Relaxed structures: Cmcm YGe(010) on Pn-3m Cu2O(110)

3 cells of YGe(010) on 2 of Cu2O(110), with [100] along [001]; the film is strained by +1.4% and −0.9% in the plane and +0.1% along its normal. The learned potential PET-MAD placed the film on the substrate, for up to three pairs of terminations. DFT then relaxed up to 6 Å on each side of the interface, with the rest of the substrate held and the rest of the film rigid, and the same atoms of each slab alone.

The interface (64 Cu, 18 Ge, 32 O and 18 Y atoms), relaxed in r2SCAN+rVV10:
132
Lattice="4.2398 0 0 0 11.9919 0 0 0 51.2" pbc="T T F"
Cu 1.817 3.002 6.89
Cu 1.817 8.998 6.89
O 0.049 3.002 7.543
O 0.049 8.998 7.543
O 2.245 0.005 7.572
O 2.245 6.001 7.572
Cu 3.363 1.411 7.701
Cu 3.365 4.595 7.705
Cu 3.363 7.407 7.701
Cu 3.365 10.591 7.705
Cu 1.143 0.005 9.019
Cu 1.143 6.001 9.019
Cu 0.923 2.997 9.206
Cu 0.923 8.993 9.206
O 0.05 0.005 10.519
O 0.05 6.001 10.519
Cu 3.24 1.518 10.562
O 2.153 3.004 10.586
Cu 3.244 4.486 10.557
Cu 3.24 7.514 10.562
O 2.153 9 10.586
Cu 3.244 10.482 10.557
Cu 1.06 0 12.041
Cu 1.06 2.998 12.041
Cu 1.06 5.996 12.041
Cu 1.06 8.994 12.041
O 2.12 0 13.54
Cu 3.18 1.499 13.54
O 0 2.998 13.54
Cu 3.18 4.497 13.54
O 2.12 5.996 13.54
Cu 3.18 7.495 13.54
O 0 8.994 13.54
Cu 3.18 10.493 13.54
Cu 1.06 0 15.039
Cu 1.06 2.998 15.039
Cu 1.06 5.996 15.039
Cu 1.06 8.994 15.039
O 0 0 16.538
Cu 3.18 1.499 16.538
O 2.12 2.998 16.538
Cu 3.18 4.497 16.538
O 0 5.996 16.538
Cu 3.18 7.495 16.538
O 2.12 8.994 16.538
Cu 3.18 10.493 16.538
Cu 1.06 0 18.037
Cu 1.06 2.998 18.037
Cu 1.06 5.996 18.037
Cu 1.06 8.994 18.037
O 2.12 0 19.536
Cu 3.18 1.499 19.536
O 0 2.998 19.536
Cu 3.18 4.497 19.536
O 2.12 5.996 19.536
Cu 3.18 7.495 19.536
O 0 8.994 19.536
Cu 3.18 10.493 19.536
Cu 1.06 0 21.035
Cu 1.06 2.998 21.035
Cu 1.06 5.996 21.035
Cu 1.06 8.994 21.035
O 0 0 22.534
Cu 3.18 1.499 22.534
O 2.12 2.998 22.534
Cu 3.18 4.497 22.534
O 0 5.996 22.534
Cu 3.18 7.495 22.534
O 2.12 8.994 22.534
Cu 3.18 10.493 22.534
Cu 1.06 0 24.033
Cu 1.06 2.998 24.033
Cu 1.06 5.996 24.033
Cu 1.06 8.994 24.033
Cu 3.217 10.452 25.443
Cu 3.227 1.475 25.492
O 4.231 3.018 25.481
Cu 3.119 7.483 25.542
O 0.004 8.932 25.525
O 2.164 11.948 25.5
O 2.024 6.024 25.566
Cu 3.063 4.455 25.701
Cu 1.155 11.431 26.962
Cu 0.999 3.596 27.148
Cu 1.061 6.089 27.178
Cu 0.811 8.785 27.18
Cu 3.034 2.498 27.799
Cu 0.928 1.454 28.222
Cu 3.057 4.812 28.207
Cu 2.976 7.49 28.337
Cu 2.932 10.033 28.467
O 0.117 11.2 28.482
O 0.091 6.276 28.754
O 1.615 8.747 28.857
Cu 3.028 0.641 29.214
O 3.091 3.888 30.061
Y 0.98 3.214 30.34
Y 0.932 7.283 30.523
Y 0.916 11.063 30.515
Ge 3.072 1.064 31.544
Ge 3.064 5.294 31.474
Ge 3.101 9.208 31.593
Ge 3.105 3.256 33.233
Ge 3.131 11.191 33.25
Ge 3.124 7.305 33.365
Y 0.993 1.241 33.71
Y 0.976 5.224 33.682
Y 1.002 9.21 33.816
Y 3.111 3.233 36.19
Y 3.111 7.23 36.19
Y 3.111 11.227 36.19
Ge 0.991 1.234 36.766
Ge 0.991 5.232 36.766
Ge 0.991 9.229 36.766
Ge 0.991 3.233 38.577
Ge 0.991 7.23 38.577
Ge 0.991 11.227 38.577
Y 3.111 1.234 39.152
Y 3.111 5.232 39.152
Y 3.111 9.229 39.152
Y 0.993 3.233 41.534
Y 0.993 7.23 41.534
Y 0.993 11.227 41.534
Ge 3.111 1.237 42.111
Ge 3.111 5.234 42.111
Ge 3.111 9.231 42.111
Ge 3.112 3.233 43.975
Ge 3.112 7.231 43.975
Ge 3.112 11.228 43.975
Y 0.992 1.237 44.408
Y 0.992 5.234 44.408
Y 0.992 9.232 44.408

The strained slab of Cmcm YGe(010) alone (18 Ge and 18 Y atoms), relaxed in r2SCAN+rVV10:
36
Lattice="4.2398 0 0 0 11.9919 0 0 0 26.88" pbc="T T F"
Y 1.044 3.177 6.707
Y 1.044 7.174 6.707
Y 1.044 11.171 6.707
Ge 3.163 1.178 7.106
Ge 3.163 5.175 7.106
Ge 3.163 9.172 7.106
Ge 3.163 3.177 9.011
Ge 3.163 7.174 9.011
Ge 3.163 11.171 9.011
Y 1.043 1.177 9.561
Y 1.043 5.175 9.561
Y 1.043 9.172 9.561
Y 3.163 3.174 11.959
Y 3.163 7.172 11.959
Y 3.163 11.169 11.959
Ge 1.043 1.176 12.535
Ge 1.043 5.173 12.535
Ge 1.043 9.17 12.535
Ge 1.043 3.174 14.346
Ge 1.043 7.172 14.346
Ge 1.043 11.169 14.346
Y 3.163 1.176 14.921
Y 3.163 5.173 14.921
Y 3.163 9.17 14.921
Y 1.044 3.174 17.303
Y 1.044 7.172 17.303
Y 1.044 11.169 17.303
Ge 3.163 1.178 17.88
Ge 3.163 5.175 17.88
Ge 3.163 9.172 17.88
Ge 3.164 3.175 19.744
Ge 3.164 7.172 19.744
Ge 3.164 11.169 19.744
Y 1.043 1.178 20.177
Y 1.043 5.176 20.177
Y 1.043 9.173 20.177

The interface (64 Cu, 18 Ge, 32 O and 18 Y atoms), relaxed in r2SCAN+rVV10:
132
Lattice="4.2398 0 0 0 11.9919 0 0 0 51.84" pbc="T T F"
Cu 1.817 3.002 6.738
Cu 1.817 8.998 6.738
O 2.245 0.005 7.421
O 0.049 3.002 7.391
O 2.245 6.001 7.421
O 0.049 8.998 7.391
Cu 3.363 1.411 7.549
Cu 3.363 7.407 7.549
Cu 3.365 4.595 7.554
Cu 3.365 10.591 7.554
Cu 1.143 0.005 8.867
Cu 1.143 6.001 8.867
Cu 0.923 2.997 9.054
Cu 0.923 8.993 9.054
O 0.05 0.005 10.367
Cu 3.24 1.518 10.411
O 2.153 3.004 10.434
Cu 3.244 4.486 10.405
O 0.05 6.001 10.367
Cu 3.24 7.514 10.411
O 2.153 9 10.434
Cu 3.244 10.482 10.405
Cu 1.06 0 11.889
Cu 1.06 2.998 11.889
Cu 1.06 5.996 11.889
Cu 1.06 8.994 11.889
O 2.12 0 13.388
Cu 3.18 1.499 13.388
O 0 2.998 13.388
Cu 3.18 4.497 13.388
O 2.12 5.996 13.388
Cu 3.18 7.495 13.388
O 0 8.994 13.388
Cu 3.18 10.493 13.388
Cu 1.06 0 14.887
Cu 1.06 2.998 14.887
Cu 1.06 5.996 14.887
Cu 1.06 8.994 14.887
O 0 0 16.386
Cu 3.18 1.499 16.386
O 2.12 2.998 16.386
Cu 3.18 4.497 16.386
O 0 5.996 16.386
Cu 3.18 7.495 16.386
O 2.12 8.994 16.386
Cu 3.18 10.493 16.386
Cu 1.06 0 17.885
Cu 1.06 2.998 17.885
Cu 1.06 5.996 17.885
Cu 1.06 8.994 17.885
O 2.12 0 19.384
Cu 3.18 1.499 19.384
O 0 2.998 19.384
Cu 3.18 4.497 19.384
O 2.12 5.996 19.384
Cu 3.18 7.495 19.384
O 0 8.994 19.384
Cu 3.18 10.493 19.384
Cu 1.06 0 20.883
Cu 1.06 2.998 20.883
Cu 1.06 5.996 20.883
Cu 1.06 8.994 20.883
O 0 0 22.382
Cu 3.18 1.499 22.382
O 2.12 2.998 22.382
Cu 3.18 4.497 22.382
O 0 5.996 22.382
Cu 3.18 7.495 22.382
O 2.12 8.994 22.382
Cu 3.18 10.493 22.382
Cu 1.06 0 23.881
Cu 1.06 2.998 23.881
Cu 1.06 5.996 23.881
Cu 1.06 8.994 23.881
O 2.513 11.99 25
Cu 3.405 1.6 25.208
Cu 3.407 10.388 25.203
Cu 3.166 4.545 25.429
O 2.022 5.992 25.441
Cu 3.166 7.44 25.43
O 0.128 3.145 25.485
O 0.126 8.839 25.483
Cu 1.295 11.975 26.366
Cu 0.79 5.985 26.838
Cu 1.037 2.978 27.098
Cu 1.035 8.966 27.1
O 4.073 11.957 27.434
Cu 2.988 1.367 27.909
Cu 2.983 10.561 27.913
O 3.578 5.963 27.977
Cu 2.747 4.4 28.54
Cu 2.737 7.521 28.535
O 1.983 2.686 28.69
O 1.981 9.24 28.695
Cu 0.869 11.953 29.035
Cu 0.437 5.971 29.593
Y 2.332 2.065 30.797
Y 2.331 9.857 30.804
Ge 0.269 4.084 31.132
Ge 0.268 7.839 31.14
Ge 0.282 11.958 31.211
Y 2.399 5.959 31.612
Y 0.292 3.912 33.967
Y 0.293 7.997 33.972
Y 0.303 11.951 33.963
Ge 2.417 1.947 34.582
Ge 2.412 5.954 34.628
Ge 2.417 9.963 34.581
Ge 2.411 3.955 36.385
Ge 2.411 7.952 36.385
Ge 2.411 11.95 36.385
Y 0.291 1.956 36.96
Y 0.291 5.954 36.96
Y 0.291 9.951 36.96
Y 2.411 3.955 39.347
Y 2.411 7.952 39.347
Y 2.411 11.95 39.347
Ge 0.291 1.956 39.923
Ge 0.291 5.954 39.923
Ge 0.291 9.951 39.923
Ge 0.292 3.957 41.69
Ge 0.292 7.954 41.69
Ge 0.292 11.951 41.69
Y 2.412 1.954 42.313
Y 2.412 5.951 42.313
Y 2.412 9.949 42.313
Y 0.295 3.955 44.907
Y 0.295 7.953 44.907
Y 0.295 11.95 44.907
Ge 2.416 1.956 45.128
Ge 2.416 5.954 45.128
Ge 2.416 9.951 45.128

The strained slab of Cmcm YGe(010) alone (18 Ge and 18 Y atoms), relaxed in r2SCAN+rVV10:
36
Lattice="4.2398 0 0 0 11.9919 0 0 0 28" pbc="T T F"
Ge 0.346 3.964 7
Ge 0.347 7.961 7.001
Ge 0.347 11.958 7.001
Y 2.466 1.964 7.225
Y 2.466 5.962 7.225
Y 2.466 9.959 7.228
Y 0.345 3.959 9.83
Y 0.344 7.956 9.831
Y 0.345 11.954 9.831
Ge 2.465 1.962 10.447
Ge 2.465 5.958 10.447
Ge 2.464 9.956 10.446
Ge 2.465 3.96 12.234
Ge 2.465 7.957 12.234
Ge 2.465 11.954 12.234
Y 0.345 1.961 12.81
Y 0.345 5.958 12.81
Y 0.345 9.956 12.81
Y 2.465 3.96 15.197
Y 2.465 7.957 15.197
Y 2.465 11.954 15.197
Ge 0.345 1.961 15.772
Ge 0.345 5.958 15.772
Ge 0.345 9.956 15.772
Ge 0.345 3.961 17.539
Ge 0.345 7.959 17.539
Ge 0.345 11.956 17.539
Y 2.466 1.959 18.163
Y 2.466 5.956 18.163
Y 2.466 9.953 18.163
Y 0.348 3.96 20.757
Y 0.348 7.957 20.757
Y 0.348 11.955 20.757
Ge 2.47 1.961 20.978
Ge 2.47 5.958 20.978
Ge 2.47 9.956 20.978
